Relaxed point defects in ZnSnSbP (Cc)

Each is one defect in a periodic cell, named by the atoms that it adds and removes. Nearby atoms may have rearranged, and its site needn't be the most stable one. Unless it was free, the lattice is the bulk crystal's, which may come from another functional.

Si in place of one P atom (P11Sb12SiSn12Zn12, charge +1), loosely relaxed in r2SCAN+rVV10:
48
Lattice="-4.1936 -8.4311 5.9358 4.1936 -8.4311 -5.9358 8.4503 -4.2156 5.9139" pbc="T T T"
Sb 4.243 -9.322 -4.419
Sn 6.616 -9.429 -2.944
Sn 2.976 -5.159 -2.458
P 2.313 -11.439 -1.53
Sb 6.374 -11.74 -1.417
Sb 2.102 -7.567 -1.388
Sn 8.829 -11.69 -0.059
Sn 0.223 -11.568 -0.085
Zn 4.136 -11.37 -0.054
Sn 4.475 -7.588 0.087
Zn -0.029 -7.122 0.066
Sn 0.316 -3.249 0.066
Si -0.609 -13.745 1.009
P 8.703 -13.754 1.372
Sb 4.133 -13.56 1.402
Sb 9.357 -9.323 1.373
P 4.498 -9.656 1.518
Sb 0.035 -9.313 1.508
P 0.267 -5.31 1.522
Sb 4.207 -5.177 1.468
Sn 6.603 -13.51 2.775
Sn 6.637 -5.207 2.825
Zn 10.502 -13.87 2.887
Zn 6.387 -18.142 2.96
Sn 2.408 -9.405 2.979
Zn 2.106 -5.495 3.016
Sn -1.794 -5.113 2.992
Zn 6.183 -9.681 3.12
Zn 2.487 -13.99 3.362
Sb 6.388 -15.823 4.238
P 6.651 -11.548 4.403
Sb -2.046 -7.504 4.418
Sb 6.445 -7.475 4.414
Sb 2.134 -11.705 4.545
P 2.366 -7.335 4.454
P 2.405 -15.917 4.624
P -1.827 -11.408 4.555
Zn 8.428 -19.949 5.797
Zn 4.367 -15.598 5.887
Sn 4.595 -11.684 5.924
Sn 0.303 -7.525 5.939
Zn 4.251 -7.167 5.865
Zn -0.017 -11.324 6.041
P 4.542 -13.785 7.346
Sb 4.307 -9.321 7.396
P 0.312 -9.538 7.483
Zn 6.346 -13.919 8.867
P 2.423 -11.619 10.234

Si in place of one P atom (P23Sb24SiSn24Zn24, charge -1), relaxed in r2SCAN+rVV10:
96
Lattice="-12.6649 0 -5.9066 0.042 -8.4311 11.857 0.042 8.4311 11.857" pbc="T T T"
Sb -12.6 -0.901 -4.447
Sn -10.233 -0.923 -2.942
Sb -6.268 0.933 -1.471
P -10.245 1.12 -1.426
Zn -12.64 -2.945 0.015
Sn -12.341 0.939 0.009
Sn -3.889 0.957 0.012
Zn -8.398 1.264 0.029
Sb -12.567 -5.128 1.506
P -12.38 -1.128 1.495
P -3.934 -1.13 1.484
Sb -8.345 -0.915 1.501
P -8.164 3.085 1.499
Sb -12.583 3.296 1.497
Zn -10.519 -1.249 2.95
Sn -10.195 -5.137 2.998
Zn -2.078 -1.234 2.96
Sn -5.976 -0.942 2.991
Zn -6.314 2.946 2.964
Sn -10.214 3.284 2.989
P -1.814 -3.06 4.432
P -10.251 -3.042 4.437
Sb -2.062 0.959 4.44
Sb -6.25 -3.3 4.47
Sb -10.471 0.923 4.464
P -6.04 1.143 4.456
Sb -6.26 5.132 4.459
P -10.259 5.364 4.461
Sn -3.861 -3.27 5.935
Zn -8.416 -2.948 5.932
Sn -8.093 0.932 5.95
Zn -4.194 1.266 5.937
Sn -3.881 5.157 5.937
Zn -8.407 5.488 5.937
Sn -12.263 -3.328 5.985
Sn -12.302 5.152 5.975
Si -12.268 -5.441 7.433
P -3.888 -5.343 7.41
Sb -8.338 -5.122 7.447
P -8.145 -1.141 7.428
Sb -12.565 -0.919 7.395
Sb -4.145 -0.916 7.42
P -12.353 3.063 7.426
P -3.927 3.083 7.417
Sb -8.353 3.295 7.425
P -8.14 7.299 7.422
Zn -10.469 -5.515 8.948
Zn -2.052 -5.458 8.896
Sn -5.941 -5.146 8.893
Zn -6.292 -1.272 8.901
Sn -10.209 -0.946 8.91
Sn -1.767 -0.945 8.9
Zn -10.508 2.945 8.907
Zn -2.069 2.96 8.885
Sn -5.975 3.28 8.91
Zn -6.29 7.177 8.898
P -1.813 -7.305 10.339
Sb -10.434 -3.306 10.403
Sb -1.984 -3.284 10.399
P -6 -3.078 10.382
Sb -6.231 0.92 10.39
P -10.229 1.133 10.389
P -1.805 1.144 10.363
Sb -10.448 5.141 10.388
Sb -2.014 5.137 10.387
P -6.017 5.362 10.378
Zn 0.021 -7.172 11.801
Zn 0.038 1.263 11.846
Sn -8.053 -3.27 11.877
Zn -4.149 -2.966 11.858
Sn -12.284 0.941 11.884
Sn -3.848 0.935 11.871
Zn -8.381 1.266 11.865
Sn -8.07 5.16 11.872
Zn -4.17 5.49 11.859
P -12.335 -1.143 13.35
P -3.895 -1.143 13.344
P -8.113 3.083 13.343
Sb -4.108 3.3 13.342
Sb -4.117 -5.13 13.373
Sb -8.314 -0.918 13.357
Sn -1.688 -5.122 14.792
Zn -10.478 -1.262 14.819
Zn -2.034 -1.265 14.814
Sn -5.942 -0.933 14.846
Zn -6.263 2.954 14.819
Sn -1.733 3.283 14.831
P -1.803 -3.074 16.309
Sb -10.42 0.913 16.306
Sb -2.001 0.924 16.309
P -5.997 1.151 16.313
Zn 0.059 -2.952 17.763
Sn -8.054 0.952 17.809
Zn -4.149 1.279 17.789
Sb -4.109 -0.917 19.265
Sn -1.732 -0.947 20.74

Si in place of one P atom (P23Sb24SiSn24Zn24, atomic moments summing to 0.6 μB), relaxed in r2SCAN+rVV10:
96
Lattice="-12.6649 0 -5.9066 0.042 -8.4311 11.857 0.042 8.4311 11.857" pbc="T T T"
Sb -12.597 -0.898 -4.435
Sn -10.225 -0.929 -2.937
Sb -6.258 0.931 -1.479
P -10.235 1.117 -1.421
Sn -12.331 0.94 0.013
Sn -3.892 0.957 0.02
Zn -8.385 1.26 0.031
Sb -12.568 -5.12 1.506
P -12.373 -1.125 1.495
P -3.928 -1.129 1.487
Sb -8.337 -0.909 1.508
P -8.16 3.085 1.495
Sb -12.582 3.304 1.498
Sn -10.192 -5.126 2.994
Zn -10.514 -1.245 2.951
Zn -2.078 -1.237 2.965
Sn -5.971 -0.942 2.999
Zn -6.314 2.951 2.964
Sn -10.212 3.283 2.99
P -1.813 -3.059 4.436
P -10.248 -3.033 4.439
Sb -6.245 -3.303 4.47
Sb -10.467 0.923 4.469
Sb -2.057 0.953 4.452
P -6.037 1.151 4.456
Sb -6.256 5.131 4.457
P -10.253 5.364 4.47
Sn -3.859 -3.27 5.937
Zn -8.411 -2.949 5.929
Zn 0.022 -2.94 5.923
Zn -4.198 1.273 5.941
Sn -3.88 5.158 5.941
Zn -8.401 5.485 5.94
Sn -12.264 -3.315 5.983
Sn -8.088 0.935 5.954
Sn -12.299 5.149 5.978
Si -12.249 -5.421 7.434
P -3.882 -5.346 7.403
P -8.139 -1.143 7.424
Sb -12.57 -0.906 7.4
Sb -4.14 -0.911 7.42
P -12.348 3.067 7.431
P -3.925 3.087 7.421
Sb -8.35 3.3 7.431
P -8.132 7.297 7.421
Sb -8.328 -5.114 7.454
Zn -10.45 -5.534 8.947
Zn -2.056 -5.459 8.895
Sn -5.932 -5.144 8.897
Zn -6.289 -1.272 8.896
Sn -10.204 -0.943 8.905
Sn -1.761 -0.942 8.902
Zn -10.506 2.943 8.911
Zn -2.066 2.954 8.883
Sn -5.975 3.282 8.918
Zn -6.289 7.173 8.898
P -1.81 -7.292 10.35
Sb -10.439 -3.305 10.393
Sb -1.98 -3.283 10.396
P -5.999 -3.072 10.384
Sb -6.226 0.915 10.389
P -10.229 1.135 10.393
P -1.802 1.148 10.366
Sb -10.443 5.136 10.396
Sb -2.008 5.137 10.39
P -6.012 5.366 10.381
Zn 0.032 -7.194 11.798
Zn 0.037 1.271 11.848
Sn -8.056 -3.275 11.876
Zn -4.15 -2.961 11.859
Sn -12.283 0.943 11.886
Sn -3.846 0.938 11.871
Zn -8.378 1.263 11.864
Sn -8.064 5.165 11.877
Zn -4.168 5.491 11.863
P -3.893 -1.14 13.341
P -8.108 3.081 13.34
Sb -4.104 3.305 13.345
Sb -4.119 -5.124 13.369
P -12.327 -1.141 13.352
Sb -8.317 -0.91 13.364
Sn -1.697 -5.14 14.79
Zn -10.48 -1.274 14.826
Zn -2.04 -1.272 14.815
Sn -5.938 -0.934 14.846
Zn -6.261 2.954 14.816
Sn -1.73 3.285 14.834
P -1.799 -3.079 16.303
Sb -10.4 0.929 16.312
Sb -1.993 0.921 16.307
P -5.992 1.152 16.309
Zn 0.057 -2.953 17.762
Sn -8.035 0.952 17.819
Zn -4.148 1.276 17.787
Sb -4.099 -0.911 19.267
Sn -1.726 -0.946 20.75
